Relaxed structures from a DFT study of Si on Al's site next to interstitial N in AlN (P63mc)

They can include metastable forms and reference structures, such as a clean host or a free molecule. Learned potentials proposed many of the starting structures, and made any amorphous part.

A periodic cell (Al149N151Si, charge +2, net moment 2 μB), relaxed in HSE06:
301
Lattice="15.5237 0 0 -7.7618 13.4439 0 0 0 14.9044" pbc="T T T"
N 7.761 5.031 1.58
N 6.174 1.698 1.895
N 9.348 1.698 1.895
N -0.001 1.798 1.895
N 3.107 1.791 1.9
N 12.415 1.791 1.9
N -1.551 4.486 1.891
N 1.55 4.486 1.891
N 4.672 4.466 1.908
N 10.85 4.466 1.908
N -3.134 7.161 1.896
N -0.001 7.165 1.894
N 3.132 7.161 1.896
N 6.274 7.217 1.911
N 9.248 7.217 1.911
N -1.555 9.842 1.893
N 1.554 9.842 1.893
N -4.654 9.859 1.888
N 4.652 9.859 1.888
N 7.761 9.886 1.891
N -3.113 12.512 1.889
N -0.001 12.519 1.897
N 3.112 12.512 1.889
N -6.207 12.554 1.893
N 6.205 12.554 1.893
N 7.761 3.944 2.221
Al 4.618 0.828 2.487
Al 7.761 0.847 2.493
Al 10.904 0.828 2.487
Al 1.546 0.9 2.483
Al 13.976 0.9 2.483
Al -0.001 3.588 2.481
Al 3.071 3.581 2.484
Al 12.451 3.581 2.484
Al -1.555 6.275 2.48
Al 1.553 6.275 2.48
Al 4.659 6.26 2.495
Al 10.863 6.26 2.495
Si 7.761 6.566 2.499
Al -3.105 8.959 2.482
Al -0.001 8.955 2.482
Al 3.103 8.959 2.482
Al 6.201 9.047 2.493
Al 9.321 9.047 2.493
Al -4.663 11.648 2.482
Al -1.556 11.629 2.482
Al 1.554 11.63 2.482
Al 4.661 11.648 2.482
Al 7.761 11.682 2.482
Al 5.984 3.372 2.609
Al 9.538 3.372 2.609
N 7.761 6.278 4.223
N 1.551 0.898 4.379
N 4.651 0.883 4.385
N 7.761 0.889 4.391
N 10.871 0.883 4.385
N 13.971 0.898 4.379
N -0.001 3.586 4.377
N 3.103 3.584 4.38
N 6.173 3.553 4.441
N 9.349 3.553 4.441
N 12.419 3.584 4.38
N -1.557 6.272 4.376
N 1.555 6.272 4.376
N 4.667 6.267 4.379
N 10.855 6.267 4.379
N -3.111 8.959 4.377
N -0.001 8.958 4.379
N 3.109 8.959 4.377
N 6.214 8.966 4.377
N 9.308 8.966 4.377
N -4.663 11.647 4.378
N -1.556 11.644 4.38
N 1.555 11.644 4.38
N 4.662 11.647 4.378
N 7.761 11.656 4.377
Al 7.761 4.44 4.946
Al 6.202 1.743 5.017
Al 9.32 1.743 5.017
Al -0.001 1.794 4.97
Al 3.099 1.787 4.975
Al 12.423 1.787 4.975
Al -1.547 4.482 4.971
Al 1.545 4.482 4.971
Al 4.628 4.482 5.008
Al 10.894 4.482 5.008
Al -3.099 7.172 4.968
Al -0.001 7.168 4.967
Al 3.097 7.172 4.968
Al 6.183 7.188 4.97
Al 9.339 7.188 4.97
Al -4.651 9.864 4.974
Al -1.552 9.852 4.969
Al 1.55 9.852 4.969
Al 4.649 9.864 4.974
Al 7.761 9.877 4.976
Al -3.109 12.532 4.976
Al -0.001 12.528 4.973
Al 3.107 12.532 4.976
Al -6.21 12.552 4.97
Al 6.209 12.552 4.97
N 7.761 4.494 6.834
N 6.223 7.163 6.848
N 9.299 7.163 6.848
N -0.001 1.794 6.865
N 3.105 1.793 6.868
N 6.21 1.784 6.894
N 9.312 1.783 6.894
N 12.417 1.793 6.868
N -1.554 4.481 6.865
N 1.552 4.481 6.865
N 4.652 4.483 6.885
N 10.87 4.483 6.885
N -3.11 7.169 6.86
N -0.001 7.167 6.863
N 3.108 7.168 6.86
N -4.659 9.856 6.864
N -1.554 9.854 6.864
N 1.553 9.854 6.864
N 4.658 9.856 6.864
N 7.761 9.863 6.862
N -6.21 12.549 6.864
N -3.106 12.544 6.868
N -0.001 12.541 6.867
N 3.104 12.544 6.868
N 6.208 12.549 6.864
Al 6.211 8.969 7.448
Al 9.311 8.969 7.448
Al 1.55 0.898 7.454
Al 4.648 0.888 7.466
Al 7.761 0.879 7.475
Al 10.874 0.888 7.466
Al 13.972 0.898 7.454
Al -0.001 3.585 7.455
Al 3.095 3.581 7.464
Al 6.208 3.584 7.457
Al 9.314 3.584 7.457
Al 12.427 3.581 7.464
Al -1.552 6.273 7.454
Al 1.551 6.273 7.454
Al 4.652 6.277 7.456
Al 7.761 6.271 7.471
Al 10.87 6.277 7.456
Al -3.104 8.962 7.454
Al -0.001 8.959 7.452
Al 3.102 8.962 7.454
Al -1.554 11.645 7.456
Al 1.552 11.645 7.456
Al -4.66 11.651 7.455
Al 4.659 11.651 7.455
Al 7.761 11.659 7.454
N 1.551 0.9 9.35
N 13.971 0.9 9.35
N 4.656 6.278 9.345
N 10.866 6.278 9.345
N -3.106 8.962 9.349
N -0.001 8.961 9.348
N 3.104 8.962 9.349
N 6.209 8.968 9.339
N 9.313 8.968 9.339
N -4.659 11.653 9.349
N 4.657 11.653 9.349
N 7.761 11.656 9.348
N 4.653 0.896 9.357
N 7.761 0.891 9.362
N 10.869 0.896 9.357
N -0.001 3.588 9.352
N 3.103 3.586 9.356
N 6.215 3.59 9.359
N 9.307 3.59 9.359
N 12.419 3.586 9.356
N -1.554 6.275 9.35
N 1.553 6.275 9.35
N 7.761 6.275 9.365
N -1.553 11.65 9.351
N 1.552 11.65 9.351
Al -0.001 1.795 9.936
Al 3.101 1.793 9.941
Al 6.207 1.786 9.933
Al 9.315 1.786 9.933
Al 12.421 1.793 9.941
Al -1.551 4.484 9.939
Al 1.549 4.484 9.939
Al 4.651 4.486 9.93
Al 10.871 4.486 9.93
Al -3.102 7.173 9.937
Al -0.001 7.171 9.936
Al 3.1 7.173 9.937
Al 6.196 7.184 9.923
Al 9.326 7.184 9.923
Al -4.655 9.864 9.931
Al -1.552 9.858 9.935
Al 1.55 9.858 9.935
Al 4.653 9.864 9.931
Al 7.761 9.867 9.928
Al -3.105 12.545 9.937
Al -0.001 12.54 9.942
Al 3.104 12.545 9.937
Al -6.21 12.552 9.934
Al 6.208 12.552 9.934
Al 7.761 4.48 9.952
N -0.001 1.797 11.834
N 3.105 1.797 11.838
N 6.208 1.788 11.832
N 9.314 1.788 11.832
N 12.417 1.797 11.838
N -1.553 4.485 11.838
N 1.551 4.485 11.838
N 4.652 4.489 11.832
N 10.87 4.489 11.832
N -3.106 7.171 11.838
N -0.001 7.17 11.834
N 3.104 7.171 11.838
N 6.189 7.194 11.814
N 9.333 7.194 11.814
N -4.653 9.867 11.829
N -1.553 9.858 11.833
N 1.551 9.858 11.833
N 4.652 9.867 11.829
N 7.761 9.868 11.828
N -3.103 12.548 11.834
N -0.001 12.545 11.838
N 3.102 12.548 11.834
N -6.209 12.554 11.831
N 6.207 12.554 11.831
N 7.761 4.492 11.879
Al 7.761 6.336 12.331
Al 1.55 0.902 12.418
Al 4.651 0.892 12.415
Al 7.761 0.89 12.417
Al 10.871 0.892 12.415
Al 13.972 0.902 12.418
Al -0.001 3.587 12.418
Al 3.098 3.587 12.419
Al 6.181 3.569 12.391
Al 9.341 3.569 12.391
Al 12.424 3.587 12.419
Al -1.551 6.277 12.419
Al 1.549 6.277 12.419
Al 4.653 6.28 12.413
Al 10.869 6.28 12.413
Al -3.103 8.967 12.415
Al -0.001 8.963 12.417
Al 3.102 8.967 12.415
Al 6.203 8.986 12.405
Al 9.319 8.986 12.405
Al -1.553 11.648 12.418
Al 1.552 11.648 12.418
Al -4.658 11.659 12.413
Al 4.656 11.659 12.413
Al 7.761 11.665 12.411
N 7.761 6.368 14.212
N 1.552 0.905 14.317
N 4.655 0.897 14.314
N 7.761 0.893 14.322
N 10.867 0.897 14.314
N 13.97 0.905 14.317
N -0.001 3.59 14.317
N 3.112 3.591 14.323
N 6.21 3.584 14.309
N 9.312 3.584 14.309
N 12.41 3.591 14.323
N -1.558 6.277 14.32
N 1.557 6.277 14.32
N 4.674 6.278 14.333
N 10.848 6.278 14.333
N -3.109 8.962 14.316
N -0.001 8.96 14.315
N 3.107 8.962 14.316
N 6.207 8.988 14.313
N 9.315 8.988 14.313
N -1.554 11.647 14.316
N 1.552 11.647 14.316
N -4.66 11.659 14.311
N 4.658 11.659 14.311
N 7.761 11.668 14.311
Al 7.761 4.556 14.551
Al 6.213 7.208 14.845
Al 9.309 7.208 14.845
Al -0.001 1.798 14.9
Al 3.104 1.793 14.899
Al 6.208 1.776 14.896
Al 9.314 1.776 14.896
Al 12.418 1.793 14.899
Al -1.552 4.485 14.896
Al 1.55 4.485 14.896
Al 4.66 4.479 14.9
Al 10.862 4.479 14.9
Al -3.106 7.175 14.898
Al -0.001 7.171 14.899
Al 3.104 7.175 14.898
Al -4.649 9.875 14.891
Al -1.551 9.855 14.899
Al 1.55 9.855 14.899
Al 4.647 9.875 14.891
Al 7.761 9.888 14.889
Al -3.105 12.543 14.894
Al -0.001 12.536 14.901
Al 3.103 12.543 14.894
Al -6.208 12.558 14.896
Al 6.206 12.558 14.896

A periodic cell (Al149N151Si, charge +1, net moment 1 μB), relaxed in HSE06:
301
Lattice="15.5237 0 0 -7.7618 13.4439 0 0 0 14.9044" pbc="T T T"
Al 3.189 1.826 0.026
Al 6.212 1.796 0.001
Al 9.259 1.791 0.001
Al 12.244 1.797 0.023
Al -1.555 4.454 0.022
Al 1.623 4.538 0.026
Al 4.687 4.499 0.007
Al 7.769 4.488 -0.001
Al -0.003 7.167 0.005
Al 3.109 7.172 0.001
Al 6.218 7.173 -0.001
Al 4.628 9.813 0.001
Al -1.56 9.855 0
Al 6.126 12.394 0.023
Al -3.11 12.547 0.005
Al -6.235 12.559 0.022
N 14.357 1.12 0.167
Si 0.303 1.968 0.178
N 3.162 1.809 1.911
N 6.223 1.799 1.898
N 9.305 1.792 1.897
N 12.37 1.8 1.894
N 0.21 1.914 1.931
N -1.531 4.467 1.908
N 1.595 4.523 1.911
N 4.678 4.494 1.902
N 7.772 4.487 1.895
N 10.875 4.484 1.89
N -3.099 7.168 1.894
N 0.004 7.168 1.901
N 3.116 7.179 1.898
N 6.219 7.177 1.895
N 9.321 7.174 1.893
N -4.657 9.865 1.894
N -1.555 9.857 1.897
N 1.548 9.854 1.895
N 4.652 9.851 1.897
N 7.768 9.866 1.89
N -0.007 12.547 1.895
N 3.095 12.542 1.889
N 6.191 12.502 1.894
N -6.211 12.573 1.908
N -3.105 12.553 1.901
Al 14.014 0.922 2.29
Al 4.694 0.896 2.503
Al 7.763 0.893 2.49
Al 10.846 0.884 2.497
Al 3.137 3.604 2.507
Al 6.225 3.59 2.489
Al 9.32 3.586 2.482
Al 12.417 3.586 2.494
Al -1.551 6.278 2.488
Al 1.57 6.307 2.503
Al 4.669 6.286 2.489
Al 7.769 6.279 2.483
Al 10.869 6.276 2.483
Al -3.106 8.962 2.484
Al -0.004 8.964 2.487
Al 3.102 8.966 2.49
Al 6.213 8.967 2.482
Al 9.317 8.964 2.483
Al -1.554 11.648 2.487
Al 1.542 11.646 2.481
Al 4.636 11.64 2.497
Al -4.653 11.651 2.488
Al 7.762 11.65 2.494
Al 1.653 0.899 2.551
Al 0.052 3.672 2.551
N 14.003 0.915 4.279
N 1.579 0.9 4.416
N 4.668 0.898 4.395
N 7.765 0.895 4.384
N 10.869 0.893 4.385
N 0.017 3.607 4.416
N 3.116 3.592 4.397
N 6.217 3.587 4.385
N 9.32 3.587 4.378
N 12.427 3.59 4.382
N -1.549 6.276 4.383
N 1.559 6.283 4.395
N 4.663 6.28 4.385
N 7.767 6.277 4.38
N 10.87 6.275 4.379
N -3.106 8.962 4.381
N -0.002 8.962 4.383
N 3.105 8.966 4.384
N 6.213 8.968 4.378
N 9.316 8.966 4.379
N 1.548 11.649 4.377
N -4.654 11.654 4.383
N -1.554 11.651 4.383
N 4.655 11.655 4.385
N 7.77 11.657 4.382
Al 12.444 1.784 4.929
Al 6.214 12.574 4.929
Al 0.004 1.795 4.958
Al 3.127 1.803 4.996
Al 6.22 1.796 4.978
Al 9.317 1.795 4.967
Al -1.552 4.49 4.981
Al 1.572 4.496 4.996
Al 4.671 4.49 4.978
Al 7.769 4.485 4.968
Al 10.869 4.482 4.967
Al -3.104 7.172 4.97
Al 0.001 7.174 4.977
Al 3.113 7.177 4.978
Al 6.217 7.175 4.968
Al 9.318 7.173 4.967
Al -4.656 9.859 4.97
Al -1.554 9.858 4.97
Al 1.55 9.859 4.969
Al 4.66 9.86 4.967
Al 7.764 9.861 4.967
Al -6.202 12.545 4.981
Al -3.101 12.547 4.977
Al -0.001 12.546 4.969
Al 3.099 12.545 4.965
N 12.428 1.789 6.844
N 6.21 12.558 6.844
N -0.001 1.792 6.863
N 3.111 1.798 6.886
N 6.21 1.795 6.872
N 9.311 1.795 6.86
N -1.549 4.484 6.872
N 1.56 4.484 6.886
N 4.662 4.484 6.873
N 7.765 4.484 6.865
N 10.868 4.482 6.862
N -3.103 7.17 6.868
N 0 7.168 6.873
N 3.107 7.17 6.872
N 6.213 7.172 6.865
N 9.317 7.172 6.865
N -4.657 9.861 6.868
N -1.555 9.858 6.867
N 1.549 9.857 6.865
N 4.658 9.855 6.86
N 7.763 9.86 6.862
N -6.206 12.549 6.872
N -3.107 12.549 6.873
N -0.004 12.546 6.865
N 3.097 12.544 6.856
Al 7.762 0.895 7.449
Al 10.864 0.894 7.425
Al 13.971 0.897 7.445
Al 9.315 3.587 7.447
Al 12.419 3.585 7.436
Al 3.103 8.964 7.449
Al 6.211 8.963 7.447
Al 1.547 11.649 7.448
Al 4.653 11.651 7.425
Al 7.762 11.652 7.436
Al 1.555 0.898 7.451
Al 4.662 0.896 7.462
Al 0.002 3.587 7.451
Al 3.113 3.59 7.467
Al 6.215 3.588 7.455
Al -1.553 6.275 7.46
Al 1.554 6.279 7.462
Al 4.662 6.278 7.455
Al 7.765 6.276 7.451
Al 10.867 6.274 7.451
Al -3.106 8.962 7.455
Al -0.003 8.963 7.454
Al 9.315 8.963 7.451
Al -1.554 11.65 7.454
Al -4.657 11.65 7.46
N 7.754 0.893 9.345
N 10.85 0.89 9.322
N 9.313 3.585 9.345
N 12.417 3.59 9.336
N 7.763 6.275 9.349
N 3.097 8.958 9.345
N 6.209 8.962 9.345
N 1.542 11.646 9.345
N 4.643 11.641 9.322
N 7.766 11.648 9.336
N 1.551 0.898 9.355
N 4.653 0.896 9.36
N 13.963 0.892 9.358
N 0 3.583 9.355
N 3.106 3.586 9.365
N 6.21 3.586 9.352
N -1.554 6.268 9.36
N 1.55 6.271 9.36
N 4.658 6.274 9.352
N 10.866 6.274 9.35
N -3.109 8.96 9.354
N -0.006 8.958 9.351
N 9.314 8.963 9.35
N -1.56 11.648 9.351
N -4.663 11.653 9.36
Al 0.001 1.793 9.916
Al 3.105 1.794 9.94
Al 6.208 1.794 9.933
Al 9.303 1.791 9.92
Al 12.386 1.798 9.889
Al -1.554 4.477 9.936
Al 1.553 4.482 9.94
Al 4.662 4.485 9.938
Al 7.763 4.483 9.933
Al 10.863 4.482 9.929
Al -3.107 7.169 9.938
Al -0.004 7.169 9.939
Al 3.105 7.168 9.933
Al 6.211 7.171 9.933
Al 9.314 7.17 9.933
Al -4.66 9.858 9.938
Al -1.557 9.857 9.936
Al 1.546 9.855 9.931
Al 4.65 9.851 9.92
Al 7.761 9.856 9.929
Al -6.215 12.549 9.936
Al -3.108 12.546 9.939
Al -0.007 12.545 9.931
Al 3.095 12.542 9.915
Al 6.198 12.517 9.889
N -0.021 1.781 11.838
N 3.093 1.794 11.849
N 6.2 1.796 11.831
N 9.292 1.793 11.817
N 12.368 1.797 11.777
N 1.548 4.471 11.849
N 4.66 4.483 11.837
N 7.762 4.484 11.832
N 10.865 4.479 11.831
N -3.103 7.164 11.839
N -0.005 7.162 11.838
N 3.102 7.16 11.831
N 6.211 7.169 11.832
N 9.316 7.171 11.833
N 4.646 9.84 11.817
N -4.662 9.864 11.839
N -1.559 9.855 11.834
N 1.543 9.85 11.83
N 7.759 9.859 11.831
N -3.115 12.547 11.838
N -0.013 12.544 11.83
N 3.09 12.54 11.818
N 6.187 12.502 11.777
N -1.545 4.461 11.853
N -6.224 12.564 11.853
Al 13.917 0.865 12.214
Al 1.54 0.912 12.41
Al 4.657 0.895 12.413
Al 7.747 0.892 12.411
Al 10.829 0.887 12.397
Al 0.007 3.567 12.41
Al 3.115 3.591 12.422
Al 6.213 3.586 12.417
Al 9.309 3.581 12.411
Al 12.408 3.571 12.403
Al -1.554 6.265 12.422
Al 1.551 6.275 12.413
Al 4.66 6.277 12.417
Al 7.763 6.275 12.416
Al 10.864 6.272 12.415
Al -3.109 8.96 12.419
Al -0.009 8.957 12.418
Al 3.094 8.953 12.411
Al 6.203 8.96 12.411
Al 9.311 8.962 12.415
Al -1.562 11.647 12.418
Al 1.536 11.642 12.411
Al 4.63 11.624 12.397
Al 7.744 11.649 12.403
Al -4.666 11.655 12.422
N 13.592 0.678 14.061
N 4.664 0.893 14.313
N 7.733 0.887 14.309
N 10.768 0.876 14.298
N 3.13 3.6 14.329
N 6.218 3.586 14.318
N 9.314 3.581 14.314
N 12.426 3.552 14.31
N -1.544 6.237 14.325
N 1.553 6.282 14.313
N 4.662 6.281 14.318
N 7.767 6.277 14.315
N 10.871 6.269 14.314
N 3.082 8.943 14.309
N -3.112 8.959 14.318
N -0.015 8.951 14.317
N 6.206 8.965 14.313
N 9.312 8.969 14.314
N -1.571 11.645 14.317
N 1.522 11.634 14.309
N 4.59 11.577 14.298
N -4.685 11.677 14.325
N 7.737 11.675 14.31
N 1.552 0.988 14.368
N 0.079 3.54 14.368
Al 10.863 4.483 14.898
Al -3.102 7.163 14.902
Al 9.318 7.173 14.901
Al 1.537 9.847 14.9
Al -4.662 9.865 14.902
Al 7.761 9.855 14.898
Al -0.018 12.541 14.9
Al 3.066 12.526 14.894

A periodic cell (Al149N151Si), relaxed in HSE06:
301
Lattice="15.5237 0 0 -7.7618 13.4439 0 0 0 14.9044" pbc="T T T"
Al 3.177 1.827 0.026
Al 6.213 1.797 0.003
Al 9.272 1.791 0.005
Al 12.337 1.772 0.006
Al -1.546 4.435 0.02
Al 1.618 4.527 0.026
Al 4.688 4.499 0.009
Al 7.773 4.488 0
Al -0.001 7.164 0.005
Al 3.11 7.171 0.003
Al 6.22 7.176 0
Al 4.635 9.824 0.005
Al -1.559 9.856 0.001
Al 6.15 12.487 0.006
Al -6.247 12.576 0.02
Al -3.111 12.55 0.005
N 14.35 1.114 0.24
Si 0.252 1.938 0.186
N 3.169 1.809 1.913
N 6.222 1.799 1.9
N 9.294 1.795 1.903
N 12.346 1.804 1.909
N -1.531 4.468 1.91
N 1.599 4.529 1.913
N 4.679 4.494 1.905
N 7.772 4.488 1.898
N 10.873 4.487 1.892
N -3.099 7.168 1.895
N 0.004 7.169 1.903
N 3.117 7.178 1.9
N 6.22 7.176 1.898
N 9.322 7.175 1.895
N 4.648 9.841 1.903
N -4.656 9.865 1.895
N -1.555 9.857 1.899
N 1.547 9.852 1.897
N 7.77 9.862 1.892
N -0.009 12.546 1.897
N 3.09 12.539 1.892
N 6.183 12.479 1.909
N -6.211 12.573 1.91
N -3.104 12.553 1.903
N 0.233 1.927 1.953
Al 14.017 0.923 2.225
Al 1.653 0.901 2.549
Al 4.694 0.897 2.503
Al 7.761 0.893 2.49
Al 10.844 0.886 2.49
Al 3.135 3.603 2.505
Al 6.226 3.59 2.49
Al 9.321 3.585 2.481
Al 12.416 3.576 2.488
Al 0.055 3.67 2.549
Al -1.551 6.274 2.486
Al 1.571 6.306 2.503
Al 4.67 6.286 2.49
Al 7.771 6.279 2.484
Al 10.87 6.274 2.481
Al -3.106 8.962 2.483
Al -0.004 8.963 2.487
Al 3.102 8.964 2.49
Al 6.213 8.969 2.481
Al 9.316 8.966 2.481
Al -1.554 11.648 2.487
Al 1.544 11.647 2.478
Al 4.637 11.637 2.49
Al -4.657 11.653 2.486
Al 7.752 11.653 2.488
N 14.004 0.916 4.27
N 1.585 0.899 4.418
N 4.669 0.898 4.397
N 7.762 0.894 4.387
N 10.862 0.891 4.385
N 0.018 3.612 4.418
N 3.117 3.592 4.399
N 6.218 3.588 4.388
N 9.319 3.588 4.379
N 12.427 3.594 4.381
N -1.549 6.278 4.383
N 1.56 6.284 4.397
N 4.663 6.28 4.388
N 7.767 6.277 4.382
N 10.87 6.276 4.38
N -3.105 8.963 4.382
N -0.003 8.962 4.385
N 3.103 8.964 4.386
N 6.214 8.966 4.379
N 9.318 8.965 4.38
N -1.555 11.65 4.385
N 1.544 11.647 4.377
N -4.652 11.653 4.383
N 4.65 11.65 4.385
N 7.773 11.654 4.381
Al 0 1.793 4.942
Al 12.447 1.78 4.909
Al 6.213 12.578 4.909
Al 3.127 1.802 4.996
Al 6.22 1.796 4.979
Al 9.317 1.794 4.964
Al -1.552 4.489 4.977
Al 1.571 4.496 4.996
Al 4.671 4.489 4.978
Al 7.771 4.485 4.969
Al 10.871 4.482 4.964
Al -3.103 7.171 4.969
Al 0.001 7.173 4.977
Al 3.112 7.177 4.979
Al 6.217 7.176 4.969
Al 9.319 7.173 4.967
Al -4.656 9.86 4.969
Al -1.554 9.858 4.971
Al 1.55 9.859 4.969
Al 4.66 9.861 4.964
Al 7.764 9.863 4.964
Al -6.203 12.545 4.977
Al -3.102 12.547 4.977
Al -0.001 12.546 4.969
Al 3.098 12.544 4.959
N 12.426 1.789 6.831
N 6.21 12.555 6.831
N 0.001 1.794 6.853
N 3.113 1.799 6.886
N 6.21 1.795 6.874
N 9.309 1.796 6.858
N -1.548 4.486 6.87
N 1.562 4.485 6.886
N 4.663 4.485 6.875
N 7.765 4.485 6.866
N 10.867 4.484 6.86
N -3.102 7.171 6.868
N 0 7.169 6.874
N 3.107 7.17 6.874
N 6.214 7.171 6.866
N 9.318 7.172 6.866
N -4.656 9.861 6.868
N -1.554 9.858 6.869
N 1.549 9.857 6.867
N 4.658 9.853 6.858
N 7.764 9.858 6.86
N -6.204 12.549 6.87
N -3.106 12.549 6.874
N -0.004 12.546 6.867
N 3.095 12.542 6.851
Al 1.552 0.899 7.447
Al 10.866 0.894 7.418
Al 13.971 0.896 7.43
Al 0.002 3.584 7.447
Al 9.316 3.586 7.447
Al 12.42 3.583 7.429
Al 6.211 8.965 7.447
Al 4.654 11.652 7.418
Al 7.76 11.654 7.429
Al 4.661 0.896 7.463
Al 7.763 0.895 7.451
Al 3.113 3.59 7.468
Al 6.215 3.588 7.456
Al -1.553 6.274 7.46
Al 1.554 6.278 7.463
Al 4.662 6.278 7.456
Al 7.766 6.276 7.452
Al 10.868 6.274 7.452
Al -3.106 8.962 7.456
Al -0.002 8.963 7.456
Al 3.104 8.965 7.451
Al 9.315 8.964 7.452
Al 1.549 11.65 7.45
Al -4.658 11.652 7.46
Al -1.553 11.65 7.456
N 7.755 0.893 9.346
N 10.85 0.889 9.312
N 13.963 0.892 9.335
N 9.314 3.585 9.344
N 12.419 3.592 9.327
N 7.764 6.275 9.35
N 3.099 8.958 9.346
N 6.21 8.963 9.344
N 1.544 11.647 9.347
N 4.642 11.641 9.312
N 7.768 11.648 9.327
N 1.548 0.899 9.352
N 4.653 0.896 9.361
N 0 3.58 9.352
N 3.107 3.587 9.365
N 6.211 3.587 9.353
N -1.553 6.269 9.359
N 1.55 6.271 9.361
N 4.659 6.275 9.353
N 10.867 6.275 9.35
N -3.108 8.961 9.355
N -0.005 8.959 9.353
N 9.315 8.963 9.35
N -1.558 11.649 9.353
N -4.662 11.654 9.359
Al -0.009 1.788 9.922
Al 3.101 1.793 9.941
Al 6.209 1.794 9.936
Al 9.309 1.79 9.923
Al 12.39 1.796 9.883
Al -1.554 4.473 9.936
Al 1.551 4.478 9.941
Al 4.662 4.485 9.941
Al 7.765 4.483 9.935
Al 10.867 4.48 9.929
Al -3.105 7.168 9.941
Al -0.003 7.168 9.942
Al 3.106 7.169 9.936
Al 6.212 7.173 9.935
Al 9.316 7.171 9.936
Al -4.66 9.86 9.941
Al -1.555 9.857 9.939
Al 1.549 9.856 9.935
Al 4.652 9.857 9.923
Al 7.76 9.86 9.929
Al -3.108 12.546 9.942
Al -0.004 12.546 9.935
Al 3.101 12.546 9.919
Al 6.197 12.521 9.883
Al -6.218 12.551 9.936
N -0.03 1.775 11.838
N 3.092 1.795 11.847
N 6.201 1.796 11.833
N 9.295 1.793 11.818
N 12.364 1.801 11.754
N -1.543 4.461 11.849
N 1.548 4.47 11.847
N 4.661 4.484 11.838
N 7.764 4.484 11.832
N 10.867 4.48 11.829
N -3.101 7.165 11.841
N -0.004 7.163 11.84
N 3.103 7.161 11.833
N 6.213 7.171 11.832
N 9.318 7.172 11.834
N 4.648 9.842 11.818
N -4.66 9.865 11.841
N -1.557 9.856 11.837
N 1.545 9.852 11.832
N 7.761 9.86 11.829
N -3.114 12.548 11.84
N -0.01 12.545 11.832
N 3.096 12.543 11.821
N 6.189 12.497 11.754
N -6.222 12.566 11.849
Al 13.9 0.855 12.263
Al 1.533 0.915 12.421
Al 4.655 0.897 12.417
Al 7.753 0.894 12.416
Al 10.842 0.893 12.416
Al 0.006 3.559 12.421
Al 3.114 3.591 12.425
Al 6.215 3.587 12.42
Al 9.313 3.58 12.415
Al 12.412 3.563 12.405
Al -1.552 6.26 12.426
Al 1.551 6.272 12.417
Al 4.661 6.278 12.42
Al 7.765 6.276 12.419
Al 10.867 6.269 12.419
Al -3.109 8.961 12.422
Al -0.006 8.958 12.422
Al 3.098 8.956 12.416
Al 6.205 8.965 12.415
Al 9.31 8.965 12.419
Al -1.559 11.649 12.422
Al 1.544 11.647 12.417
Al 4.642 11.632 12.416
Al -4.669 11.659 12.426
Al 7.739 11.657 12.405
N 13.528 0.641 14.045
N 4.663 0.896 14.315
N 7.733 0.891 14.312
N 10.769 0.889 14.31
N 3.137 3.604 14.329
N 6.22 3.588 14.32
N 9.314 3.585 14.315
N 12.43 3.559 14.305
N -1.54 6.235 14.328
N 1.556 6.28 14.315
N 4.665 6.282 14.32
N 7.768 6.278 14.316
N 10.871 6.268 14.316
N 3.085 8.941 14.312
N -3.112 8.959 14.321
N -0.013 8.951 14.32
N 6.209 8.963 14.315
N 9.311 8.97 14.316
N -1.569 11.646 14.32
N 1.527 11.637 14.313
N 4.602 11.571 14.31
N -4.685 11.682 14.328
N 7.745 11.675 14.305
N 1.556 0.998 14.366
N 0.089 3.537 14.366
Al 10.873 4.472 14.898
Al -3.099 7.159 14.902
Al 9.321 7.174 14.902
Al -4.665 9.87 14.902
Al 1.543 9.85 14.901
Al 7.757 9.87 14.898
Al -0.012 12.544 14.901
Al 3.086 12.537 14.891
